Relaxed structures from a DFT study of interstitial Rh in Si (Fd-3m)

They can include metastable forms and reference structures, such as a clean host or a free molecule. Learned potentials proposed many of the starting structures, and made any amorphous part.

A periodic cell (RhSi256, charge +1, net moment 2 μB), relaxed in HSE06:
257
Lattice="-10.8781 10.8781 10.8781 10.8781 -10.8781 10.8781 10.8781 10.8781 -10.8781" pbc="T T T"
Si 9.508 6.803 -6.79
Si 6.802 9.509 -6.79
Si 8.149 8.149 -5.43
Si 9.517 4.079 -4.08
Si 6.791 6.791 -4.072
Si 12.233 6.783 -4.063
Si 4.079 9.518 -4.08
Si 9.509 9.509 -4.083
Si 6.782 12.233 -4.063
Si 10.878 2.72 -2.72
Si 8.161 5.438 -2.719
Si 13.601 5.429 -2.71
Si 5.438 8.161 -2.719
Si 10.879 8.16 -2.719
Si 2.719 10.879 -2.72
Si 8.16 10.88 -2.719
Si 5.429 13.602 -2.71
Si 9.518 1.36 -1.36
Si 14.957 1.36 -1.359
Si 6.801 4.079 -1.359
Si 12.236 4.075 -1.355
Si 4.078 6.802 -1.359
Si 9.517 6.8 -1.36
Si 1.359 9.518 -1.36
Si 6.799 9.518 -1.36
Si 4.074 12.237 -1.355
Si 1.36 14.957 -1.359
Si 5.44 0.002 0.002
Si 10.878 0 -0.001
Si 16.316 -0.002 0.002
Si 8.159 2.719 0
Si 13.597 2.717 0.003
Si 2.765 2.766 -0.046
Si 0.001 5.44 0.002
Si 5.448 5.449 -0.004
Si 10.878 5.439 0
Si 2.719 8.16 0
Si 8.161 8.162 0
Si -0.001 10.878 -0.001
Si 5.439 10.879 0
Si 2.716 13.598 0.003
Si -0.002 16.316 0.002
Si 1.42 1.42 1.299
Si 9.519 -1.359 1.361
Si 14.955 -1.359 1.361
Si 6.8 1.359 1.361
Si 12.236 1.359 1.361
Si 17.68 1.369 1.35
Si 4.095 4.096 1.364
Si 9.518 4.08 1.36
Si 14.957 4.078 1.359
Si 1.358 6.801 1.361
Si 6.803 6.804 1.361
Si 12.237 6.799 1.36
Si -1.359 9.519 1.361
Si 4.079 9.518 1.36
Si 9.519 9.519 1.361
Si 1.358 12.237 1.361
Si 6.798 12.238 1.36
Si -1.359 14.956 1.361
Si 4.078 14.957 1.359
Si 1.369 17.681 1.35
Si 5.439 -2.718 2.721
Si 10.878 -2.72 2.719
Si 16.316 -2.718 2.718
Rh 0 0 2.719
Si 2.729 0 2.72
Si 8.16 0 2.719
Si 13.595 0 2.719
Si 19.026 0 2.719
Si -0.001 2.73 2.72
Si 5.439 2.718 2.718
Si 10.878 2.72 2.719
Si 16.316 2.718 2.721
Si -2.718 5.44 2.721
Si 2.717 5.44 2.718
Si 8.158 5.439 2.719
Si 13.597 5.439 2.72
Si 0 8.161 2.719
Si 5.438 8.159 2.719
Si 10.878 8.158 2.719
Si -2.721 10.878 2.719
Si 2.72 10.878 2.719
Si 8.158 10.878 2.719
Si -0.001 13.596 2.719
Si 5.438 13.598 2.72
Si -2.718 16.316 2.718
Si 2.717 16.316 2.721
Si 0 19.026 2.719
Si 9.518 -4.08 4.079
Si 14.957 -4.078 4.08
Si 1.42 -1.42 4.14
Si 6.8 -1.359 4.078
Si 12.236 -1.359 4.078
Si -1.421 1.42 4.14
Si 4.075 1.369 4.088
Si 9.519 1.359 4.078
Si 14.955 1.359 4.078
Si 1.369 4.076 4.089
Si 6.799 4.078 4.08
Si 12.237 4.08 4.079
Si -1.359 6.801 4.078
Si 4.078 6.799 4.08
Si 9.518 6.799 4.079
Si -4.08 9.518 4.079
Si 1.358 9.519 4.078
Si 6.798 9.519 4.079
Si -1.359 12.237 4.078
Si 4.079 12.238 4.079
Si -4.079 14.957 4.08
Si 1.358 14.956 4.078
Si 10.878 -5.439 5.439
Si 8.159 -2.719 5.439
Si 13.597 -2.717 5.436
Si 0 0 5.449
Si 5.439 -0.001 5.437
Si 10.878 0 5.439
Si 16.316 0.002 5.437
Si 2.728 2.729 5.448
Si 8.158 2.717 5.436
Si 13.596 2.719 5.439
Si -0.002 5.44 5.437
Si 5.44 5.44 5.437
Si 10.877 5.439 5.439
Si -2.72 8.16 5.439
Si 2.716 8.159 5.436
Si 8.159 8.159 5.438
Si -5.44 10.879 5.439
Si 0 10.878 5.439
Si 5.439 10.878 5.439
Si -2.717 13.598 5.436
Si 2.719 13.597 5.439
Si 0.001 16.317 5.437
Si 2.765 -2.765 5.485
Si -2.766 2.765 5.485
Si 9.517 -6.8 6.799
Si 6.801 -4.079 6.798
Si 12.236 -4.075 6.794
Si 4.095 -1.355 6.815
Si 9.518 -1.36 6.799
Si 1.369 1.369 6.795
Si 6.798 1.36 6.798
Si 12.237 1.36 6.799
Si -1.356 4.095 6.815
Si 4.086 4.087 6.806
Si 9.519 4.075 6.794
Si 14.954 4.079 6.798
Si -4.079 6.802 6.798
Si 1.36 6.799 6.798
Si 6.799 6.799 6.796
Si 12.238 6.8 6.799
Si -6.8 9.518 6.799
Si -1.36 9.518 6.799
Si 4.074 9.52 6.794
Si 9.519 9.519 6.797
Si -4.075 12.237 6.794
Si 1.359 12.238 6.799
Si 6.799 12.238 6.799
Si 4.078 14.954 6.798
Si 13.601 -5.429 8.149
Si 8.154 5.43 8.149
Si 5.429 8.154 8.149
Si -5.43 13.602 8.149
Si 8.161 -5.438 8.157
Si 5.448 -2.724 8.168
Si 10.878 -2.719 8.159
Si 2.717 -0.001 8.159
Si 8.158 0 8.158
Si -0.002 2.718 8.159
Si 5.44 2.717 8.16
Si 10.877 2.72 8.159
Si -2.724 5.449 8.168
Si 2.717 5.44 8.16
Si 13.595 5.438 8.157
Si -5.438 8.161 8.157
Si -0.001 8.159 8.158
Si 10.876 8.161 8.158
Si -2.72 10.879 8.159
Si 2.719 10.878 8.159
Si 8.16 10.877 8.158
Si 5.437 13.595 8.157
Si 9.509 -9.509 9.522
Si 6.791 -6.791 9.511
Si 12.233 -6.783 9.502
Si 4.078 -4.079 9.521
Si 9.517 -4.079 9.519
Si 1.358 -1.359 9.52
Si 6.803 -1.359 9.523
Si -1.359 1.359 9.52
Si 4.078 1.36 9.519
Si 9.518 1.36 9.518
Si -4.079 4.079 9.521
Si 1.36 4.078 9.518
Si 6.799 4.076 9.519
Si -6.792 6.791 9.511
Si -1.359 6.804 9.523
Si 4.076 6.799 9.519
Si 9.523 6.783 9.502
Si -9.509 9.509 9.522
Si -4.08 9.518 9.519
Si 1.359 9.519 9.518
Si 6.782 9.523 9.502
Si -6.783 12.233 9.502
Si 8.112 8.112 10.833
Si 8.149 -8.149 10.869
Si 5.437 -5.438 10.88
Si 2.719 -2.719 10.879
Si 8.161 -2.719 10.881
Si -0.001 0 10.88
Si 5.438 0 10.878
Si -2.72 2.719 10.879
Si 2.716 2.717 10.878
Si 8.158 2.719 10.878
Si -5.438 5.438 10.88
Si -0.001 5.439 10.878
Si 5.429 5.429 10.874
Si -8.15 8.149 10.869
Si -2.72 8.162 10.881
Si 2.718 8.159 10.878
Si 9.509 -6.802 12.228
Si 6.799 -4.079 12.237
Si 4.079 -1.36 12.238
Si 1.358 1.359 12.239
Si 6.798 1.36 12.238
Si -1.36 4.08 12.238
Si 4.074 4.075 12.239
Si -4.08 6.8 12.237
Si 1.359 6.799 12.238
Si 6.782 6.783 12.243
Si -6.803 9.509 12.228
Si 9.457 9.458 12.177
Si 5.439 -2.719 13.598
Si 2.72 0 13.598
Si -0.001 2.72 13.598
Si 5.439 2.72 13.597
Si -2.72 5.439 13.598
Si 2.719 5.44 13.597
Si 6.782 -6.783 14.953
Si 4.074 -4.075 14.956
Si 1.358 -1.359 14.956
Si -1.359 1.359 14.956
Si 4.079 1.36 14.957
Si -4.075 4.075 14.956
Si 1.359 4.08 14.957
Si -6.783 6.783 14.953
Si 5.429 -5.429 16.321
Si 2.716 -2.717 16.317
Si 0 0 16.315
Si -2.717 2.717 16.317
Si 2.719 2.719 16.316
Si -5.43 5.43 16.321
Si 5.438 5.438 16.315
Si 1.358 1.359 17.675
Si 4.078 4.079 17.674
Si 2.717 0.002 19.036
Si 0.001 2.718 19.036
Si -0.001 0 21.746

A periodic cell (RhSi256, net moment 1 μB), relaxed in HSE06:
257
Lattice="-10.8781 10.8781 10.8781 10.8781 -10.8781 10.8781 10.8781 10.8781 -10.8781" pbc="T T T"
Si 10.88 8.174 -8.147
Si 9.511 6.816 -6.796
Si 9.452 12.254 -6.783
Si 10.88 10.867 -5.454
Si 10.876 5.447 -5.443
Si 8.14 8.16 -5.441
Si 9.518 4.084 -4.083
Si 6.791 6.798 -4.078
Si 12.239 6.784 -4.064
Si 9.511 9.515 -4.096
Si 6.789 12.236 -4.073
Si 4.076 14.959 -4.078
Si 10.877 2.722 -2.723
Si 8.158 5.441 -2.722
Si 13.6 5.428 -2.709
Si 5.436 8.162 -2.719
Si 10.876 8.162 -2.728
Si 2.713 10.879 -2.714
Si 8.16 10.878 -2.725
Si 5.433 13.599 -2.715
Si 2.719 16.319 -2.717
Si 9.518 1.361 -1.363
Si 6.802 4.081 -1.362
Si 12.236 4.074 -1.355
Si 17.669 4.081 -1.361
Si 4.079 6.802 -1.36
Si 9.518 6.803 -1.364
Si 1.356 9.517 -1.355
Si 6.8 9.521 -1.363
Si 4.075 12.238 -1.356
Si 1.359 14.962 -1.355
Si 20.389 1.363 -1.343
Si 0.002 0.012 0.015
Si 8.161 2.721 -0.001
Si 13.594 2.717 0.003
Si 19.018 2.718 0.001
Si 2.772 2.767 -0.048
Si -0.002 5.431 0.004
Si 10.877 5.442 -0.002
Si 16.314 5.439 0.003
Si 5.45 5.451 -0.003
Si 2.717 8.157 0.002
Si 8.162 8.164 -0.002
Si -0.001 10.879 0.004
Si 5.438 10.878 -0.001
Si 2.718 13.6 0.003
Si 0.002 16.326 0.006
Si 1.448 1.424 1.295
Si 4.089 -1.359 1.36
Si 9.518 -1.36 1.36
Si 6.803 1.361 1.359
Si 12.234 1.359 1.361
Si 17.648 1.366 1.354
Si 4.1 4.095 1.363
Si 9.519 4.082 1.359
Si 14.948 4.084 1.361
Si 1.357 6.794 1.361
Si 6.806 6.806 1.36
Si 12.234 6.803 1.359
Si -1.359 9.518 1.364
Si 4.079 9.517 1.36
Si 9.519 9.523 1.359
Si 1.36 12.239 1.361
Si 6.797 12.238 1.359
Si -1.359 14.962 1.36
Si 4.077 14.962 1.361
Si 1.361 17.697 1.362
Rh 0.139 0 2.719
Si 2.747 0 2.719
Si 8.16 0 2.719
Si 13.593 0 2.719
Si 18.979 0 2.719
Si 0.002 2.705 2.708
Si 5.447 2.721 2.721
Si 10.877 2.722 2.72
Si 16.303 2.725 2.722
Si -2.718 5.433 2.719
Si 2.715 5.432 2.719
Si 8.162 5.443 2.72
Si 13.591 5.444 2.72
Si 0 8.156 2.721
Si 5.438 8.157 2.72
Si 10.877 8.163 2.72
Si 2.72 10.878 2.719
Si 8.156 10.878 2.719
Si 0 13.6 2.718
Si 5.438 13.599 2.719
Si -2.718 16.323 2.72
Si 2.715 16.324 2.72
Si 9.518 -4.082 4.08
Si 1.448 -1.424 4.144
Si 6.803 -1.361 4.08
Si 12.234 -1.359 4.078
Si 17.648 -1.366 4.085
Si 4.089 1.359 4.079
Si 9.518 1.36 4.079
Si 14.948 1.362 4.081
Si 1.361 4.06 4.076
Si 6.804 4.082 4.078
Si 12.234 4.083 4.081
Si 17.667 4.085 4.077
Si -1.359 6.794 4.078
Si 4.077 6.795 4.077
Si 9.519 6.803 4.081
Si -4.081 9.517 4.08
Si 1.36 9.517 4.078
Si 6.797 9.518 4.08
Si -1.36 12.239 4.075
Si 4.079 12.239 4.079
Si 9.519 12.234 4.08
Si -4.078 14.96 4.077
Si 1.357 14.962 4.078
Si 10.877 -5.442 5.441
Si 8.161 -2.721 5.44
Si 13.594 -2.717 5.436
Si 5.447 0.001 5.44
Si 10.877 0.001 5.441
Si 16.303 0.002 5.445
Si 2.73 2.716 5.435
Si 8.16 2.719 5.439
Si 13.592 2.722 5.441
Si 0.002 5.431 5.433
Si 5.44 5.438 5.437
Si 10.877 5.444 5.443
Si -2.72 8.156 5.437
Si 2.718 8.156 5.436
Si 8.158 8.161 5.442
Si -5.44 10.878 5.44
Si -0.001 10.878 5.435
Si 5.438 10.879 5.44
Si -2.716 13.6 5.434
Si 2.717 13.6 5.437
Si 2.772 -2.767 5.487
Si -2.741 2.742 5.461
Si 9.518 -6.803 6.803
Si 6.802 -4.081 6.8
Si 12.236 -4.074 6.794
Si 4.1 -1.356 6.815
Si 9.519 -1.361 6.802
Si 14.948 -1.358 6.803
Si 1.361 1.357 6.779
Si 6.804 1.359 6.801
Si 12.234 1.362 6.803
Si -1.359 4.086 6.805
Si 4.081 4.079 6.798
Si 9.518 4.079 6.798
Si -4.081 6.8 6.799
Si 1.359 6.794 6.794
Si 6.797 6.799 6.797
Si 12.238 6.804 6.804
Si -6.801 9.52 6.803
Si -1.359 9.517 6.795
Si 4.075 9.518 6.795
Si 9.519 9.519 6.803
Si -4.072 12.238 6.791
Si 1.356 12.239 6.794
Si 6.8 12.236 6.801
Si 4.079 14.954 6.799
Si 13.6 -5.428 8.148
Si 0.002 2.714 8.15
Si -5.428 13.601 8.147
Si 10.876 -8.162 8.167
Si 8.158 -5.441 8.161
Si 5.45 -2.723 8.17
Si 10.877 -2.722 8.161
Si 2.715 0 8.152
Si 8.162 0.001 8.162
Si 5.44 2.718 8.158
Si 10.877 2.723 8.163
Si -2.722 5.443 8.162
Si 2.719 5.437 8.156
Si 8.156 5.435 8.155
Si -5.439 8.161 8.159
Si -0.001 8.155 8.154
Si 5.433 8.157 8.154
Si 10.88 8.164 8.167
Si -8.163 10.878 8.165
Si -2.716 10.878 8.155
Si 2.713 10.878 8.153
Si 8.16 10.878 8.164
Si 5.436 13.594 8.158
Si 12.239 -6.784 9.503
Si 4.079 -4.079 9.522
Si 9.518 -4.083 9.522
Si 1.357 -1.359 9.514
Si 6.806 -1.36 9.526
Si -1.359 1.359 9.514
Si 4.077 1.358 9.514
Si 9.519 1.362 9.522
Si -4.081 4.079 9.52
Si 1.359 4.075 9.513
Si 6.797 4.078 9.518
Si -6.797 6.799 9.519
Si -1.36 6.799 9.519
Si 4.076 6.798 9.517
Si 9.519 6.792 9.512
Si -9.517 9.521 9.538
Si -4.075 9.519 9.516
Si 1.356 9.516 9.514
Si 6.789 9.52 9.512
Si -6.778 12.234 9.503
Si 4.07 12.236 9.514
Si 2.717 -2.717 10.876
Si 8.162 -2.722 10.883
Si 0 0.001 10.876
Si 5.438 0 10.877
Si -2.72 2.718 10.875
Si 2.718 2.717 10.876
Si 8.158 2.722 10.88
Si -5.438 5.44 10.88
Si -0.001 5.434 10.874
Si 5.433 5.435 10.876
Si 8.137 8.137 10.856
Si -8.148 8.162 10.882
Si -2.718 8.159 10.878
Si 2.714 8.156 10.876
Si -5.432 10.877 10.877
Si -0.001 10.878 10.876
Si 5.425 10.876 10.872
Si 9.511 -6.815 12.235
Si 6.8 -4.082 12.24
Si 4.079 -1.36 12.237
Si 1.36 1.358 12.237
Si 6.797 1.361 12.237
Si -1.359 4.075 12.236
Si 4.075 4.076 12.237
Si -4.075 6.796 12.239
Si 1.356 6.795 12.236
Si 6.789 6.793 12.24
Si 4.07 9.516 12.236
Si 9.452 9.502 12.222
Si 5.438 -2.72 13.597
Si 2.72 0 13.598
Si 8.156 0 13.598
Si -0.001 2.715 13.597
Si 5.438 2.72 13.598
Si -2.717 5.435 13.597
Si 2.713 5.434 13.597
Si -5.432 8.158 13.596
Si -0.001 8.157 13.597
Si 5.425 8.153 13.595
Si 4.075 -4.076 14.958
Si 1.36 -1.358 14.958
Si 4.079 1.36 14.959
Si -4.072 4.072 14.958
Si 1.356 4.075 14.958
Si -6.778 6.783 14.954
Si 4.07 6.794 14.956
Si 5.433 -5.434 16.319
Si 2.718 -2.717 16.319
Si 0 -0.001 16.32
Si -2.716 2.714 16.32
Si 2.717 2.717 16.319
Si -5.428 5.427 16.32
Si 5.436 5.439 16.314
Si 1.357 1.359 17.682
Si 4.079 4.079 17.673

A periodic cell (RhSi256, charge -1), relaxed in HSE06:
257
Lattice="-10.8781 10.8781 10.8781 10.8781 -10.8781 10.8781 10.8781 10.8781 -10.8781" pbc="T T T"
Si 9.518 9.519 -9.518
Si 10.879 8.165 -8.152
Si 8.159 10.878 -8.159
Si 9.517 6.8 -6.798
Si 6.799 9.517 -6.8
Si 6.797 14.955 -6.794
Si 8.159 8.159 -5.439
Si 5.439 10.876 -5.441
Si 8.158 13.596 -5.438
Si 14.955 4.078 -4.08
Si 6.802 6.796 -4.079
Si 12.236 6.797 -4.081
Si 4.085 9.512 -4.079
Si 9.519 9.519 -4.08
Si 6.797 12.237 -4.08
Si 4.077 14.959 -4.078
Si 10.876 2.717 -2.719
Si 2.723 5.435 -2.721
Si 8.161 5.437 -2.72
Si 13.59 5.433 -2.719
Si 5.443 8.155 -2.721
Si 10.879 8.159 -2.721
Si 2.73 10.871 -2.722
Si 8.158 10.88 -2.722
Si 5.437 13.597 -2.72
Si 2.727 16.331 -2.716
Si 4.077 1.36 -1.361
Si 9.519 1.359 -1.358
Si 6.8 4.078 -1.36
Si 12.233 4.077 -1.358
Si 4.08 6.798 -1.361
Si 9.518 6.801 -1.361
Si 14.949 6.79 -1.36
Si 6.797 9.523 -1.363
Si 4.077 12.24 -1.358
Si 1.386 14.999 -1.318
Si 5.438 0.004 0.001
Si 16.313 0.001 0.003
Si 2.712 2.72 -0.006
Si 8.158 2.719 0.002
Si 13.601 2.718 -0.005
Si 5.438 5.44 -0.003
Si 10.874 5.44 0.001
Si 16.316 5.436 0
Si 2.718 8.16 -0.003
Si 8.158 8.166 -0.006
Si 13.595 8.157 0.001
Si 5.438 10.882 0.001
Si 2.727 13.601 0.014
Si 8.159 13.595 -0.002
Si -0.009 16.334 0.017
Si 4.079 -1.358 1.362
Si 14.951 -1.358 1.365
Si 1.358 1.358 1.358
Si 6.797 1.361 1.362
Si 12.244 1.36 1.353
Si 17.68 1.36 1.357
Si -1.36 4.078 1.362
Si 4.07 4.08 1.35
Si 9.516 4.081 1.362
Si 14.958 4.078 1.359
Si 1.358 6.801 1.359
Si 6.798 6.807 1.351
Si 12.236 6.798 1.362
Si -1.354 9.521 1.354
Si 4.077 9.52 1.359
Si 9.52 9.52 1.358
Si 1.357 12.231 1.354
Si 6.8 12.238 1.362
Si 4.088 14.958 1.368
Si 1.36 17.686 1.368
Si 5.442 -2.719 2.72
Si 10.878 -2.711 2.728
Si 2.719 0.003 2.72
Si 8.16 -0.007 2.709
Si 13.589 -0.001 2.728
Si 0.001 2.718 2.72
Si 5.424 2.723 2.711
Si 10.885 2.718 2.709
Si 16.321 2.718 2.716
Si -2.721 5.433 2.726
Si 2.717 5.441 2.717
Si 13.596 5.436 2.72
Si 8.155 5.453 2.712
Si -0.004 8.16 2.72
Si 5.437 8.161 2.717
Si 10.874 8.159 2.72
Si 2.718 10.882 2.72
Si 8.159 10.877 2.72
Si 0 13.597 2.714
Si 5.445 13.598 2.726
Si -2.72 16.319 2.72
Si 2.721 16.319 2.722
Si 4.079 -4.077 4.081
Si 14.951 -4.074 4.08
Si 1.361 -1.356 4.083
Si 6.804 -1.361 4.078
Si 12.213 -1.335 4.104
Si -1.36 1.36 4.08
Si 4.084 1.353 4.081
Si 9.5 1.377 4.051
Si 14.963 1.36 4.073
Si 1.362 4.077 4.08
Si 6.756 4.121 4.053
Si 12.239 4.074 4.078
Si -1.358 6.797 4.081
Si 4.07 6.808 4.078
Si 9.524 6.794 4.081
Si 14.955 6.798 4.081
Si -4.077 9.519 4.076
Si 1.355 9.523 4.078
Si 6.801 9.515 4.08
Si 12.233 9.517 4.083
Si -1.363 12.241 4.075
Si 4.081 12.236 4.081
Si 1.359 14.955 4.076
Si 8.111 2.768 5.337
Si 5.438 -5.438 5.442
Si 16.313 -5.435 5.439
Si 2.719 -2.718 5.442
Si 8.16 -2.73 5.432
Si 13.589 -2.711 5.438
Si 0.001 0.004 5.443
Si 5.455 0.003 5.441
Si 2.725 2.719 5.439
Si 13.608 2.718 5.431
Si -5.441 5.44 5.442
Si 0.001 5.437 5.439
Si 10.875 5.423 5.441
Si 5.421 5.456 5.447
Si -2.719 8.159 5.438
Si 2.712 8.165 5.438
Si 8.159 8.153 5.439
Si -5.438 10.878 5.437
Si -0.004 10.882 5.437
Si 5.441 10.876 5.439
Si 10.874 10.876 5.443
Si -2.722 13.6 5.437
Si 2.719 13.597 5.438
Si -0.001 16.315 5.437
Si 10.843 0.035 5.474
Si 9.519 -6.797 6.798
Si 6.797 -4.077 6.8
Si 12.243 -4.086 6.799
Si 4.084 -1.357 6.792
Si 9.5 -1.388 6.816
Si 1.363 1.362 6.801
Si 6.794 1.357 6.795
Si 12.267 1.377 6.816
Si -1.359 4.078 6.798
Si 4.079 4.078 6.806
Si 9.521 4.083 6.796
Si -4.078 6.801 6.798
Si 1.359 6.8 6.799
Si 6.8 6.799 6.806
Si 12.235 6.794 6.792
Si -6.797 9.52 6.797
Si -1.36 9.52 6.798
Si 4.078 9.519 6.799
Si 9.515 9.515 6.801
Si -4.078 12.238 6.798
Si 1.358 12.238 6.798
Si 6.8 12.237 6.798
Si -6.797 14.954 6.799
Si -1.36 14.956 6.797
Rh 9.237 1.641 7.08
Si 5.445 2.71 8.149
Si 8.167 5.432 8.149
Si 10.876 -8.158 8.156
Si 8.158 -5.437 8.158
Si 5.425 -2.727 8.162
Si 10.885 -2.73 8.156
Si 8.11 -0.103 8.206
Si 2.725 0 8.158
Si 0.002 2.722 8.161
Si 10.98 2.767 8.206
Si -2.72 5.437 8.156
Si 2.718 5.441 8.159
Si -5.434 8.166 8.159
Si -0.001 8.159 8.157
Si 5.437 8.16 8.159
Si 10.878 8.153 8.158
Si -8.159 10.877 8.157
Si -2.718 10.88 8.159
Si 2.719 10.878 8.157
Si 8.156 10.876 8.161
Si -5.437 13.595 8.158
Si 5.441 13.597 8.156
Si 6.8 -6.799 9.517
Si 12.233 -6.797 9.516
Si 9.516 -4.077 9.52
Si 1.362 -1.359 9.516
Si 12.239 -1.361 9.513
Si -1.359 1.359 9.516
Si 4.079 1.367 9.517
Si 9.521 1.356 9.522
Si -4.08 4.078 9.517
Si 1.359 4.083 9.522
Si 6.808 4.07 9.508
Si -6.79 6.807 9.518
Si -1.361 6.797 9.515
Si 4.081 6.797 9.52
Si 9.511 6.799 9.517
Si -4.077 9.523 9.52
Si 1.361 9.517 9.518
Si 6.794 9.519 9.522
Si 12.237 9.515 9.516
Si 4.081 12.238 9.515
Si 6.756 -1.387 9.56
Si 8.16 -8.159 10.876
Si 10.874 -5.438 10.879
Si 8.155 -2.727 10.892
Si 0.001 0 10.876
Si 5.422 0.009 10.895
Si 10.875 0.003 10.862
Si 2.718 2.72 10.88
Si 8.167 2.71 10.871
Si -5.437 5.44 10.878
Si -0.001 5.443 10.882
Si 5.448 5.43 10.869
Si -8.157 8.161 10.879
Si -2.719 8.155 10.874
Si 2.721 8.157 10.879
Si 8.158 8.16 10.88
Si 0.002 10.876 10.877
Si 10.877 10.876 10.876
Si 6.798 -4.088 12.246
Si 4.07 -1.36 12.247
Si 1.359 1.36 12.239
Si 6.8 1.367 12.238
Si -1.361 4.076 12.235
Si 4.081 4.081 12.235
Si 9.511 4.078 12.238
Si -4.078 6.798 12.237
Si 1.358 6.805 12.244
Si 6.797 6.797 12.235
Si -1.36 9.512 12.232
Si 5.437 -2.722 13.6
Si 2.712 -0.001 13.604
Si 8.159 0 13.592
Si -0.001 2.718 13.598
Si 5.437 2.72 13.599
Si -2.719 5.434 13.594
Si 2.721 5.44 13.596
Si 5.438 8.157 13.596
Si -1.36 1.359 14.958
Si 4.078 1.36 14.958
Si -4.077 4.081 14.962
Si 1.361 4.079 14.956
Si 6.794 4.083 14.958
Si -1.36 6.793 14.951
Si 2.718 -2.719 16.32
Si -2.718 2.72 16.319
Si 2.719 2.718 16.317
Si 0.002 5.438 16.315
Si 1.358 1.359 17.677
Si -1.36 1.359 20.395
